Relaxed surfaces of HfTi7Rb32O32 (P1)

Miller indices refer to the conventional cell with roughly a = 13.4 Å, b = 13.5 Å, c = 9.9 Å, alpha = 72.1°, beta = 79.4°, gamma = 66.1°. A slab's termination, or an adsorbate's site, needn't be the most stable one. Unless it was free, the lattice is the bulk crystal's, which may come from another functional.

A (110) slab (1 Hf, 32 O, 32 Rb and 7 Ti atoms), relaxed in r2SCAN with the first 28 atoms held:
72
Lattice="9.9 0 0 -1.6967 14.5836 0 0 0 26.5687" pbc="T T F"
O 2.895 2.888 11.473
O 2.026 10.137 11.461
O 2.729 7.23 11.695
O 1.869 14.554 11.702
O 5.706 2.167 11.765
O 4.845 9.449 11.776
O 8.205 6.092 12.039
Rb 0.992 4.838 12.157
Rb 0.18 12.094 12.184
O 7.389 13.415 12.191
Rb -0.003 8.391 12.329
Rb 0.883 1.16 12.387
Rb 7.042 0.323 13.317
Rb 6.234 7.603 13.256
Rb 7.392 3.789 13.376
Rb 6.504 11.079 13.417
Rb 3.713 3.007 14.292
Rb 2.851 10.274 14.292
Rb 2.713 6.567 14.456
Rb 1.852 13.862 14.474
O 5.395 5.304 14.569
O 4.492 12.585 14.575
O 8.756 1.941 14.901
O 0.977 4.151 14.935
O 7.906 9.226 14.876
O 0.144 11.432 14.925
O 1.685 1.246 15.176
O 0.824 8.519 15.161
Rb 6.216 0.027 8.083
Rb 5.509 7.245 8.119
Rb 1.405 2.75 9.082
Rb 1.528 6.657 9.058
Rb 0.483 9.969 9.091
Rb 0.739 13.942 9.077
O 4.231 1.433 9.215
O 3.452 8.681 9.218
O 9.685 0.579 9.581
O 6.647 5.507 9.577
O 8.78 7.725 9.588
Rb 6.422 10.121 9.625
O 5.64 12.845 9.568
Rb 7.433 2.836 9.663
O -1.187 12.038 9.736
O -0.365 4.811 9.763
Ti 8.261 6.067 10.21
Hf 7.391 13.404 10.23
Ti 4.136 1.601 11.038
Ti 3.29 8.861 11.034
Rb 4.742 5.051 11.468
Rb 3.814 12.337 11.508
Rb 8.895 6.345 15.15
Rb 8.06 13.644 15.141
Ti 0.428 2.523 15.616
Ti -0.423 9.805 15.597
Ti 5.351 5.328 16.397
Ti 4.481 12.611 16.402
O 4.099 6.606 16.853
O 3.241 13.895 16.873
Rb 7.098 1.218 17
O 4.819 3.674 17.02
O 6.977 5.866 17.018
Rb 6.24 8.52 16.979
O 3.955 10.957 17.028
O 6.12 13.143 16.996
O 0.325 2.706 17.435
O -0.534 9.986 17.415
Rb 3.221 1.414 17.529
Rb 2.363 8.693 17.519
Rb 2.191 4.759 17.566
Rb 1.327 12.041 17.566
Rb 7.255 11.38 18.442
Rb 8.102 4.089 18.454

A (110) slab (1 Hf, 32 O, 32 Rb and 7 Ti atoms), relaxed in r2SCAN with the first 28 atoms held:
72
Lattice="9.9 0 0 -1.6967 14.5836 0 0 0 26.6124" pbc="T T F"
O 4.112 6.666 11.415
O 3.256 13.959 11.432
O 4.834 3.756 11.643
O 6.932 5.991 11.695
O 3.974 11.044 11.654
O 6.082 13.265 11.674
O 0.41 2.608 12.019
O -0.455 9.909 11.998
Rb 3.079 1.332 12.13
Rb 2.248 8.656 12.102
Rb 2.119 4.871 12.257
Rb 1.237 12.189 12.298
Rb 8.282 4.105 13.19
Rb 7.442 11.409 13.193
Rb 9.465 0.282 13.295
Rb 8.6 7.61 13.299
Rb 5.008 6.796 14.23
Rb 4.091 14.089 14.253
Rb 4.815 3.047 14.413
Rb 3.954 10.38 14.431
O 7.507 1.788 14.547
O 6.64 9.112 14.547
O -0.038 5.715 14.832
O -0.756 13.032 14.815
O 3.059 0.663 14.892
O 2.224 8.087 14.858
O 2.969 4.979 15.098
O 2.067 12.342 15.116
Rb 7.605 3.825 8.141
Rb 6.698 11.127 8.126
Rb 3.613 3.156 9.013
Rb 2.736 10.452 8.998
Rb 2.563 6.508 9.063
Rb 1.737 13.798 9.062
O 5.479 5.218 9.153
O 4.582 12.508 9.155
O 8.724 2.037 9.571
O 0.982 4.232 9.563
Rb 8.588 6.703 9.59
O 7.853 9.361 9.554
O 0.127 11.544 9.558
Rb 7.785 13.961 9.601
O 1.705 1.306 9.733
O 0.832 8.609 9.709
Ti 0.45 2.579 10.19
Ti -0.415 9.89 10.173
Ti 5.371 5.394 10.972
Ti 4.505 12.679 10.977
Rb 6.795 1.542 11.421
Rb 5.935 8.858 11.416
Rb 1.038 2.802 15.089
Rb 0.208 10.177 15.117
Hf 1.644 6.351 15.585
Ti 0.807 13.614 15.552
Ti 7.44 1.812 16.374
Ti 6.591 9.131 16.376
O 6.184 3.091 16.821
O 5.344 10.411 16.836
Rb 7.473 12.339 16.926
O 6.89 0.16 16.984
O 9.059 2.35 17.015
Rb 8.268 5.015 16.978
O 6.049 7.478 17.003
O 8.212 9.663 17.008
O 0.689 13.785 17.371
Rb 4.257 1.259 17.512
Rb 4.507 5.192 17.502
O 1.552 6.564 17.531
Rb 3.591 12.496 17.478
Rb 3.476 8.592 17.647
Rb 0.307 0.591 18.453
Rb -0.616 7.901 18.512

A (010) slab (1 Hf, 32 O, 32 Rb and 7 Ti atoms), relaxed in r2SCAN with the first 32 atoms held:
72
Lattice="9.9 0 0 2.4705 13.1823 0 0 0 27.905" pbc="T T F"
O 6.531 3.426 11.754
O 7.733 10.041 11.754
Ti 2.138 1.524 11.922
Hf 3.355 8.134 11.905
O 0.553 0.609 11.988
O 1.659 7.161 11.993
Rb 9.979 4.892 12.362
Rb 11.209 11.564 12.397
O 3.381 0.433 12.715
O 4.666 6.955 12.747
O 2.107 3.072 12.909
O 3.353 9.784 12.966
Rb 8.532 1.997 13.442
Rb 9.712 8.609 13.458
Rb 6.511 5.281 13.931
Rb 7.716 11.907 13.917
Rb 4.775 2.426 14.016
Rb 6.043 9.017 14.041
Rb 2.696 5.688 14.527
Rb 3.986 12.309 14.48
O 9.203 4.665 15.037
O 10.356 11.253 15.019
O 6.649 0.729 15.212
O 7.89 7.298 15.224
Rb 1.261 2.774 15.546
Rb 2.467 9.439 15.582
O 9.475 0.526 15.919
Ti 9.138 6.215 16.021
O 10.709 7.159 15.968
Ti 10.353 12.805 16.001
O 4.756 4.298 16.155
O 6.008 10.875 16.163
Rb 4.794 2.51 8.04
Rb 5.943 9.208 8.078
Rb 11.467 9.723 8.777
Rb 10.325 3.099 8.943
O 7.399 2.21 9.136
O 8.584 8.84 9.12
O 5.744 4.64 9.226
O 7.003 11.322 9.236
Rb 9.016 0.202 9.586
Rb 10.211 6.827 9.565
Ti 7.1 3.774 10.05
O 3.834 8.644 10.049
O 8.64 4.796 10.055
Ti 8.323 10.398 10.058
O 9.897 11.368 10.082
O 2.638 1.972 10.196
Rb 6.638 7.08 10.589
Rb 5.359 0.536 10.657
Rb 5.043 11.305 11.121
Rb 3.84 4.568 11.162
Rb 7.466 3.102 16.777
Rb 8.701 9.685 16.796
Rb 4.707 0.619 17.296
Rb 5.933 7.208 17.284
O 8.627 5.753 17.741
O 9.871 12.355 17.732
O 2.62 2.944 17.826
O 3.855 9.549 17.846
Ti 4.178 3.94 17.852
Ti 5.418 10.535 17.862
Rb 1.052 0.921 18.328
Rb 2.296 7.524 18.357
O 5.52 3.053 18.679
O 6.752 9.646 18.699
O 3.895 5.501 18.776
O 5.141 12.102 18.778
Rb 0.957 4.642 18.964
Rb 2.188 11.238 18.985
Rb 6.497 5.177 19.86
Rb 7.724 11.771 19.876

A (100) slab (1 Hf, 32 O, 32 Rb and 7 Ti atoms), relaxed in r2SCAN with the first 28 atoms held:
72
Lattice="9.9 0 0 -4.1671 12.837 0 0 0 27.4492" pbc="T T F"
Rb 0.841 4.435 11.979
Rb -1.316 10.828 11.979
Rb 3.848 1.443 12.199
Rb 4.433 5.659 12.156
Rb 1.815 7.91 12.186
Rb 2.336 12 12.179
Hf 7.391 3.061 12.335
Ti 5.324 9.483 12.295
Rb 0.18 0.75 12.36
Rb -1.919 7.232 12.383
O 5.877 10.926 13.296
O 7.957 4.61 13.405
O 5.278 8.001 13.378
O 7.389 1.462 13.472
O 2.473 5.429 14.095
O -0.193 8.907 14.142
O 0.325 11.848 14.073
O 1.869 2.492 14.162
Rb -0.213 6.215 15.096
Ti 0.322 10.359 15.148
Rb -2.315 12.627 15.09
Ti 2.426 3.935 15.165
Rb 5.345 1.328 15.336
Rb 5.894 5.554 15.282
Rb 3.274 7.815 15.286
Rb 3.855 11.955 15.253
Rb -0.814 2.565 15.532
Rb 6.97 8.99 15.453
Rb 1.157 10.69 7.804
Rb 3.327 4.268 7.957
O 3.453 1.604 8.247
O 0.677 4.997 8.203
O -1.486 11.394 8.201
O 1.367 8.073 8.277
Rb 0.676 2.296 8.801
Rb -1.437 8.733 8.866
Ti 3.211 0.03 9.136
Ti 1.146 6.487 9.15
Rb 6.065 1.845 9.196
Rb 4.014 8.314 9.238
Rb 8.076 4.902 9.313
Rb 5.917 11.336 9.418
O 2.72 6.1 10.007
O 0.628 12.453 9.965
O 1.908 0.314 10.394
O -0.183 6.728 10.392
O 8.656 2.727 10.853
O 6.511 9.147 10.905
O 5.699 3.352 11.415
O 3.738 9.79 11.462
O 4.011 3.615 15.994
O 1.92 10.078 15.965
O -0.865 10.676 16.542
O 1.246 4.271 16.561
O -1.991 6.686 17.045
O 0.109 0.244 17.063
O 7.113 0.914 17.493
O 5.019 7.376 17.484
Rb -0.278 8.495 18.036
Rb 1.818 2.075 18.054
Rb 3.728 5.132 18.206
Rb 1.673 11.515 18.217
Ti 8.701 0.514 18.321
Ti 6.605 6.949 18.307
Rb -0.736 4.688 18.598
Rb -2.81 11.084 18.596
O 9.212 2.007 19.241
O 6.369 5.358 19.17
O 4.307 11.772 19.208
O 7.134 8.412 19.261
Rb 6.566 2.721 19.603
Rb 4.5 9.138 19.648

A (101) slab (2 Hf, 64 O, 64 Rb and 14 Ti atoms), relaxed in r2SCAN with the first 69 atoms held:
144
Lattice="13.4964 0 0 -2.3695 14.9451 0 0 0 32.7983" pbc="T T F"
Rb 8.436 0.954 12.767
O -0.543 8.124 13.215
O 6.156 8.131 13.235
Rb 2.022 9.094 13.302
Rb 8.742 9.093 13.268
Ti 1.031 12.948 13.584
Ti 7.798 12.938 13.59
O 1.728 14.635 13.722
O 8.496 14.629 13.725
O 2.441 11.785 13.78
O 9.208 11.781 13.803
Rb 5.149 2.286 13.908
Rb 11.899 2.281 13.888
O 9.334 3.529 14.052
O 2.596 3.555 14.056
Rb 10.943 6.03 14.201
Rb 4.164 6.077 14.245
Rb 11.744 10.168 14.685
Rb 4.988 10.151 14.751
O -0.171 12.668 14.95
O 6.582 12.67 14.948
Rb 4.014 13.923 15.107
Rb 10.781 13.926 15.102
O -0.042 4.417 15.163
O 6.727 4.434 15.225
O 0.688 1.574 15.28
O 7.434 1.575 15.313
Ti 1.374 3.271 15.402
Ti 8.134 3.267 15.426
Rb 0.435 7.093 15.68
Rb 7.113 7.132 15.697
O 9.707 8.03 15.66
O 2.992 8.086 15.772
Rb 3.129 0.277 16.294
Rb 9.875 0.277 16.306
Rb 2.005 11.18 16.55
Rb 8.755 11.236 16.559
O 2.113 3.383 17.075
O 8.908 3.362 17.085
Rb 4.705 4.319 17.137
Rb 11.514 4.259 17.139
Hf 10.497 8.141 17.447
Ti 3.751 8.183 17.438
O 5.147 7.009 17.649
O 4.455 9.873 17.557
O 11.229 9.948 17.573
O 12.018 6.925 17.694
Rb -1.245 12.504 17.745
Rb 5.485 12.476 17.749
O 2.943 13.733 17.895
O 9.68 13.742 17.922
Rb 0.155 1.306 18.097
Rb 6.895 1.311 18.121
Rb 0.946 5.397 18.616
Rb 7.664 5.352 18.603
O 2.549 7.921 18.807
O 9.199 7.848 18.893
Rb 0.029 9.179 18.971
Rb 6.713 9.163 18.988
O 1.036 11.772 19.124
O 7.769 11.764 19.138
O 0.344 14.638 19.075
O 7.057 14.619 19.066
Ti 1.742 13.46 19.264
Ti 8.463 13.457 19.276
Rb 3.099 2.395 19.542
Rb 9.875 2.369 19.564
O 5.685 3.326 19.631
O 12.469 3.298 19.635
Rb 10.291 2.498 7.707
Rb 3.223 2.742 7.817
O 5.784 2.982 8.508
O 12.718 2.914 8.599
Rb -0.71 5.846 8.897
Rb 6.009 5.921 8.87
O 8.802 1.56 9.7
Hf 7.243 2.798 9.81
O 1.894 1.628 9.865
Ti 0.507 2.848 9.901
O 1.384 4.487 9.853
O 8.109 4.568 9.879
Rb 2.468 7.168 9.953
Rb 9.215 7.182 9.964
O 0.029 8.299 10.311
O 6.766 8.323 10.34
Rb 7.973 10.702 10.425
Rb 1.235 10.693 10.467
Rb 10.945 0.138 10.749
Rb 4.13 0.166 10.787
Rb 10.528 3.801 11.128
Rb 3.75 3.787 11.178
O 4.705 6.414 11.328
O 11.464 6.419 11.318
O 4.044 9.31 11.367
O 10.827 9.324 11.376
O 6.337 2.501 11.508
O -0.383 2.666 11.482
Ti 12.192 8.092 11.55
Ti 5.42 8.093 11.562
Rb 4.491 11.978 11.843
Rb 11.218 11.997 11.809
O 0.316 12.799 11.898
O 7.1 12.792 11.899
Rb 7.247 5.13 12.542
Rb 0.531 5.158 12.505
Rb 1.567 1.037 12.713
Rb 3.579 10.388 20.124
Rb 10.369 10.471 20.18
Rb 4.569 6.288 20.339
Rb 11.336 6.189 20.387
O 2.456 13.601 20.953
O 9.161 13.601 20.971
Rb -1.725 14.407 21
Rb 5.05 14.409 21.035
Ti -0.277 3.348 21.304
Ti 6.451 3.365 21.296
O -1.308 8.656 21.264
O 5.48 8.719 21.315
O 1.087 2.12 21.51
O 7.822 2.14 21.481
O 0.459 5.019 21.52
O 7.192 5.031 21.516
Rb 8.139 7.645 21.649
Rb 1.345 7.663 21.695
Rb 7.825 11.294 22.128
Rb 1.185 11.381 22.174
Rb 3.885 0.787 22.35
Rb 10.658 0.773 22.407
O 5.116 3.171 22.534
O 11.862 3.17 22.524
Rb 2.683 4.304 22.926
Rb 9.407 4.281 22.924
Ti 11.458 8.574 22.922
Ti 4.707 8.61 22.953
O 3.375 9.894 23.05
O 10.133 9.864 23.025
O 3.756 7.01 23.09
O 10.509 6.978 23.103
Rb 5.886 5.62 23.945
Rb -0.862 5.589 23.962
O -0.592 8.478 24.054
O 6.117 8.512 24.122
Rb 8.695 8.661 24.935
Rb 1.955 8.667 24.955
